Relaxed structures from a DFT study of Mo(N(CH3)2)4 adsorbed on Si-terminated tetragonal MoSi2(112) precovered with 6.1 Cl per nm²

They can include metastable forms and reference structures, such as a clean host or a free molecule. Learned potentials proposed many of the starting structures, and made any amorphous part.

A slab (C8Cl10H24Mo33N4Si80, net moment 1 μB), relaxed in rev-vdW-DF2 with the first 64 atoms held:
159
Lattice="12.8556 0 0 -0.0108 12.8556 0 0 0 30" pbc="T T F"
Si 0.033 0.033 6
Si 6.461 0.033 6
Si 3.244 3.247 6
Si 9.672 3.247 6
Si 0.028 6.461 6
Si 6.456 6.461 6
Si 3.239 9.675 6
Si 9.667 9.675 6
Si 4.03 0.817 6.672
Si 10.458 0.817 6.672
Si 0.814 4.031 6.672
Si 7.242 4.031 6.672
Si 4.025 7.245 6.672
Si 10.453 7.245 6.672
Si 0.808 10.459 6.672
Si 7.236 10.459 6.672
Mo 1.63 1.631 7.32
Mo 8.058 1.631 7.32
Mo 4.841 4.845 7.32
Mo 11.269 4.845 7.32
Mo 1.624 8.059 7.32
Mo 8.052 8.059 7.32
Mo 4.836 11.273 7.32
Mo 11.263 11.273 7.32
Si 5.657 2.445 7.968
Si 12.085 2.445 7.968
Si 2.44 5.659 7.968
Si 8.868 5.659 7.968
Si 5.652 8.873 7.968
Si 12.079 8.873 7.968
Si 2.435 12.087 7.968
Si 8.863 12.087 7.968
Si 0.015 0.015 8.641
Si 6.443 0.015 8.641
Si 3.226 3.229 8.641
Si 9.654 3.229 8.641
Si 0.01 6.443 8.641
Si 6.438 6.443 8.641
Si 3.221 9.657 8.641
Si 9.649 9.657 8.641
Mo 4.042 0.829 9.289
Mo 10.47 0.829 9.289
Mo 0.826 4.043 9.289
Mo 7.253 4.043 9.289
Mo 4.037 7.257 9.289
Mo 10.465 7.257 9.289
Mo 0.82 10.471 9.289
Mo 7.248 10.471 9.289
Si 1.642 1.643 9.937
Si 8.069 1.643 9.937
Si 4.853 4.857 9.937
Si 11.281 4.857 9.937
Si 1.636 8.071 9.937
Si 8.064 8.071 9.937
Si 4.848 11.285 9.937
Si 11.275 11.285 9.937
Si 5.639 2.427 10.609
Si 12.066 2.427 10.609
Si 2.422 5.641 10.609
Si 8.85 5.641 10.609
Si 5.633 8.855 10.609
Si 12.061 8.855 10.609
Si 2.417 12.068 10.609
Si 8.844 12.068 10.609
Mo 3.231 3.235 11.25
Mo 6.438 6.444 11.247
Mo 0.025 0.018 11.262
Mo 6.445 0.02 11.265
Mo 9.669 3.224 11.293
Mo 0.009 6.446 11.256
Mo 3.215 9.671 11.273
Mo 9.659 9.661 11.265
Si 7.235 4.015 11.844
Si 4.009 7.249 11.849
Si 4.034 0.823 11.857
Si 0.803 4.023 11.856
Si 10.461 7.234 11.859
Si 7.211 10.464 11.857
Si 10.466 0.82 11.959
Si 0.83 10.455 12.005
Si 11.301 11.187 12.576
Si 1.653 1.67 12.727
Si 11.267 4.85 12.735
Si 4.837 4.852 12.667
Si 1.6 8.043 12.689
Si 8.037 8.07 12.709
Si 4.835 11.265 12.747
Si 8.046 1.586 12.761
Mo 5.619 2.432 13.126
Mo 2.438 5.635 13.133
Mo 8.82 5.668 13.121
Mo 5.624 8.841 13.125
Mo 12.125 2.438 13.16
Mo 12.01 8.781 13.183
Mo 8.826 12.017 13.152
Mo 2.409 12.107 13.18
Si 0.065 0.074 13.827
Si 3.296 3.263 13.833
Si 9.351 3.372 13.824
Si 0.069 6.407 13.824
Si 6.468 6.494 13.825
Si 3.292 9.542 13.834
Si 9.634 9.641 13.828
Si 6.474 0.023 13.86
Si 0.948 3.896 14.444
Si 6.98 4.144 14.425
Si 10.362 7.166 14.449
Si 4.029 0.776 14.453
Si 4.081 7.089 14.465
Si 7.24 10.305 14.46
Si 10.708 12.517 14.648
Si 1.741 10.861 15.129
Cl 10.718 2.668 15.368
Cl 0.019 9.553 15.451
Cl 4.095 1.015 16.572
Cl 0.941 3.901 16.572
Cl 7.016 4.242 16.591
Cl 4.049 7.182 16.59
Cl 10.486 7.165 16.576
Cl 7.264 10.299 16.586
Cl 10.917 12.211 16.732
H 8.296 1.514 16.763
Cl 2.273 10.975 17.132
H 6.681 1.379 17.512
C 7.757 1.276 17.699
H 7.928 6.819 17.821
H 7.982 0.224 17.953
H 3.781 3.587 17.953
H 10.223 2.314 18.212
H 4.723 5.026 18.39
H 6.287 6.373 18.353
C 7.308 6.567 18.698
N 8.185 2.148 18.79
C 4.288 4.103 18.787
C 9.61 2.023 19.083
H 9.911 5.836 19.07
H 4.171 1.471 19.182
H 9.859 0.974 19.327
N 5.313 3.238 19.355
N 7.858 5.424 19.423
H 7.29 7.445 19.37
H 3.529 4.361 19.549
Mo 7.177 3.617 19.573
C 4.786 2.001 19.927
H 9.894 2.654 19.938
C 9.212 5.694 19.911
H 5.601 1.329 20.233
H 9.574 4.871 20.542
H 9.213 6.619 20.516
H 4.156 2.22 20.809
H 8.168 1.366 21.342
N 7.471 3.354 21.478
H 6.831 5.302 21.975
C 7.816 2.081 22.095
C 7.013 4.333 22.457
H 6.945 1.637 22.614
H 8.612 2.223 22.85
H 6.076 4.006 22.948
H 7.773 4.471 23.248

A slab (C8Cl10H24Mo33N4Si80, net moment 0.9 μB), relaxed in rev-vdW-DF2 with the first 64 atoms held:
159
Lattice="12.8556 0 0 -0.0108 12.8556 0 0 0 30" pbc="T T F"
Si 0.033 0.033 6
Si 6.461 0.033 6
Si 3.244 3.247 6
Si 9.672 3.247 6
Si 0.028 6.461 6
Si 6.456 6.461 6
Si 3.239 9.675 6
Si 9.667 9.675 6
Si 4.03 0.817 6.673
Si 10.458 0.817 6.673
Si 0.814 4.031 6.673
Si 7.242 4.031 6.673
Si 4.025 7.245 6.673
Si 10.453 7.245 6.673
Si 0.808 10.459 6.673
Si 7.236 10.459 6.673
Mo 1.63 1.631 7.321
Mo 8.058 1.631 7.321
Mo 4.841 4.845 7.321
Mo 11.269 4.845 7.321
Mo 1.624 8.059 7.321
Mo 8.052 8.059 7.321
Mo 4.836 11.273 7.321
Mo 11.263 11.273 7.321
Si 5.657 2.445 7.968
Si 12.085 2.445 7.968
Si 2.44 5.659 7.968
Si 8.868 5.659 7.968
Si 5.652 8.873 7.968
Si 12.079 8.873 7.968
Si 2.435 12.087 7.968
Si 8.863 12.087 7.968
Si 0.015 0.015 8.641
Si 6.443 0.015 8.641
Si 3.226 3.229 8.641
Si 9.654 3.229 8.641
Si 0.01 6.443 8.641
Si 6.438 6.443 8.641
Si 3.221 9.657 8.641
Si 9.649 9.657 8.641
Mo 4.042 0.829 9.289
Mo 10.47 0.829 9.289
Mo 0.826 4.043 9.289
Mo 7.253 4.043 9.289
Mo 4.037 7.257 9.289
Mo 10.465 7.257 9.289
Mo 0.82 10.471 9.289
Mo 7.248 10.471 9.289
Si 1.642 1.643 9.937
Si 8.069 1.643 9.937
Si 4.853 4.857 9.937
Si 11.281 4.857 9.937
Si 1.636 8.071 9.937
Si 8.064 8.071 9.937
Si 4.847 11.285 9.937
Si 11.275 11.285 9.937
Si 5.639 2.427 10.609
Si 12.066 2.427 10.609
Si 2.422 5.641 10.609
Si 8.85 5.641 10.609
Si 5.633 8.855 10.609
Si 12.061 8.855 10.609
Si 2.417 12.069 10.609
Si 8.845 12.069 10.609
Mo 3.23 3.236 11.249
Mo 6.438 6.443 11.244
Mo 0.025 0.018 11.261
Mo 6.445 0.019 11.268
Mo 9.669 3.222 11.291
Mo 0.009 6.446 11.257
Mo 3.214 9.671 11.274
Mo 9.661 9.661 11.263
Si 7.234 4.015 11.846
Si 4.009 7.247 11.849
Si 4.036 0.822 11.86
Si 0.803 4.023 11.856
Si 10.462 7.234 11.861
Si 7.21 10.466 11.854
Si 10.465 0.819 11.959
Si 0.83 10.455 12.007
Si 11.302 11.188 12.578
Si 1.652 1.671 12.727
Si 11.267 4.85 12.735
Si 4.84 4.852 12.668
Si 1.6 8.042 12.688
Si 8.041 8.07 12.709
Si 8.044 1.585 12.766
Si 4.833 11.263 12.75
Mo 5.621 2.436 13.129
Mo 2.438 5.634 13.134
Mo 8.821 5.668 13.114
Mo 5.625 8.837 13.119
Mo 12.123 2.437 13.162
Mo 12.011 8.78 13.186
Mo 8.827 12.014 13.155
Mo 2.408 12.109 13.181
Si 0.067 0.074 13.824
Si 3.293 3.269 13.83
Si 9.358 3.373 13.82
Si 0.068 6.409 13.826
Si 6.473 6.492 13.82
Si 3.297 9.536 13.835
Si 9.645 9.639 13.823
Si 6.47 0.022 13.863
Si 0.938 3.903 14.445
Si 6.993 4.15 14.444
Si 7.266 10.266 14.446
Si 4 0.807 14.458
Si 4.093 7.075 14.469
Si 10.351 7.162 14.46
Si 10.711 12.529 14.648
Si 1.751 10.856 15.13
Cl 10.704 2.66 15.375
Cl 0.025 9.553 15.457
H 6.828 0.656 16.649
Cl 4.031 1.089 16.576
Cl 0.933 3.903 16.57
Cl 7.105 4.254 16.572
Cl 4.088 7.148 16.586
Cl 10.427 7.146 16.578
Cl 7.305 10.154 16.564
Cl 10.954 12.238 16.732
Cl 2.302 10.969 17.131
H 8.056 1.815 17.224
H 8.32 0.053 17.43
C 7.567 0.859 17.446
H 3.847 3.845 17.746
H 9.575 4.073 18.311
H 5.521 12.201 18.301
H 5.184 4.85 18.359
C 4.33 4.234 18.66
N 6.912 0.895 18.753
H 9.418 2.441 19.019
H 7.902 5.845 19.005
H 3.061 1.921 19.111
H 7.002 11.68 19.148
C 6.246 12.482 19.082
C 9.285 3.513 19.218
H 3.597 4.875 19.184
N 4.745 3.144 19.542
N 7.898 3.81 19.567
Mo 6.541 2.471 19.788
C 7.679 5.218 19.886
C 3.609 2.33 19.977
H 9.966 3.807 20.038
H 5.723 12.555 20.047
H 6.633 5.392 20.175
H 3.944 1.494 20.609
H 2.908 2.95 20.565
H 8.333 5.539 20.717
H 8.045 0.371 21.273
N 6.584 1.854 21.632
C 7.6 0.923 22.111
H 5.196 3.282 22.33
H 8.41 1.449 22.652
C 5.964 2.601 22.719
H 7.15 0.193 22.81
H 6.709 3.196 23.282
H 5.485 1.906 23.434

A slab (Cl10Mo32Si80), relaxed in rev-vdW-DF2 with the first 64 atoms held:
122
Lattice="12.8556 0 0 -0.0108 12.8556 0 0 0 30" pbc="T T F"
Si 0.033 0.033 6
Si 6.461 0.033 6
Si 3.244 3.247 6
Si 9.672 3.247 6
Si 0.028 6.461 6
Si 6.456 6.461 6
Si 3.239 9.675 6
Si 9.667 9.675 6
Si 4.03 0.817 6.673
Si 10.458 0.817 6.673
Si 0.814 4.031 6.673
Si 7.242 4.031 6.673
Si 4.025 7.245 6.673
Si 10.453 7.245 6.673
Si 0.808 10.459 6.673
Si 7.236 10.459 6.673
Mo 1.63 1.631 7.321
Mo 8.058 1.631 7.321
Mo 4.841 4.845 7.321
Mo 11.269 4.845 7.321
Mo 1.624 8.059 7.321
Mo 8.052 8.059 7.321
Mo 4.836 11.273 7.321
Mo 11.263 11.273 7.321
Si 5.657 2.445 7.968
Si 12.085 2.445 7.968
Si 2.44 5.659 7.968
Si 8.868 5.659 7.968
Si 5.652 8.873 7.968
Si 12.079 8.873 7.968
Si 2.435 12.087 7.968
Si 8.863 12.087 7.968
Si 0.015 0.015 8.641
Si 6.443 0.015 8.641
Si 3.226 3.229 8.641
Si 9.654 3.229 8.641
Si 0.01 6.443 8.641
Si 6.438 6.443 8.641
Si 3.221 9.657 8.641
Si 9.649 9.657 8.641
Mo 4.042 0.829 9.289
Mo 10.47 0.829 9.289
Mo 0.826 4.043 9.289
Mo 7.253 4.043 9.289
Mo 4.037 7.257 9.289
Mo 10.465 7.257 9.289
Mo 0.82 10.471 9.289
Mo 7.248 10.471 9.289
Si 1.642 1.643 9.937
Si 8.069 1.643 9.937
Si 4.853 4.857 9.937
Si 11.281 4.857 9.937
Si 1.636 8.071 9.937
Si 8.064 8.071 9.937
Si 4.847 11.285 9.937
Si 11.275 11.285 9.937
Si 5.639 2.427 10.609
Si 12.066 2.427 10.609
Si 2.422 5.641 10.609
Si 8.85 5.641 10.609
Si 5.633 8.855 10.609
Si 12.061 8.855 10.609
Si 2.417 12.069 10.609
Si 8.845 12.069 10.609
Mo 3.231 3.235 11.247
Mo 6.436 6.443 11.246
Mo 0.024 0.018 11.259
Mo 6.445 0.02 11.259
Mo 9.67 3.222 11.295
Mo 0.007 6.445 11.253
Mo 3.215 9.67 11.269
Mo 9.659 9.661 11.26
Si 4.033 0.824 11.868
Si 0.804 4.021 11.859
Si 7.231 4.019 11.859
Si 4.01 7.247 11.852
Si 10.462 7.231 11.865
Si 7.212 10.461 11.856
Si 10.466 0.817 11.96
Si 0.829 10.455 12.005
Si 11.3 11.189 12.58
Si 1.653 1.671 12.738
Si 4.84 4.853 12.685
Si 11.265 4.852 12.74
Si 1.604 8.044 12.694
Si 8.037 8.073 12.726
Si 8.044 1.59 12.756
Si 4.834 11.269 12.75
Mo 5.622 2.433 13.126
Mo 2.436 5.633 13.126
Mo 8.819 5.67 13.114
Mo 5.623 8.843 13.123
Mo 8.825 12.016 13.143
Mo 12.122 2.437 13.157
Mo 12.01 8.782 13.18
Mo 2.409 12.105 13.177
Si 0.052 0.068 13.824
Si 3.294 3.266 13.831
Si 9.357 3.379 13.825
Si 0.069 6.421 13.821
Si 6.468 6.489 13.827
Si 3.287 9.546 13.833
Si 9.632 9.654 13.821
Si 6.476 0.035 13.853
Si 4.015 0.784 14.487
Si 0.928 3.916 14.451
Si 6.988 4.136 14.498
Si 4.078 7.084 14.479
Si 10.3 7.216 14.469
Si 7.203 10.353 14.463
Si 10.69 12.511 14.671
Si 1.732 10.886 15.145
Cl 10.7 2.631 15.346
Cl 0.021 9.556 15.444
Cl 0.918 3.918 16.544
Cl 4.118 1.026 16.562
Cl 7.057 4.13 16.588
Cl 4.05 7.126 16.567
Cl 10.383 7.213 16.558
Cl 7.219 10.341 16.553
Cl 10.869 12.204 16.723
Cl 2.263 11.009 17.126
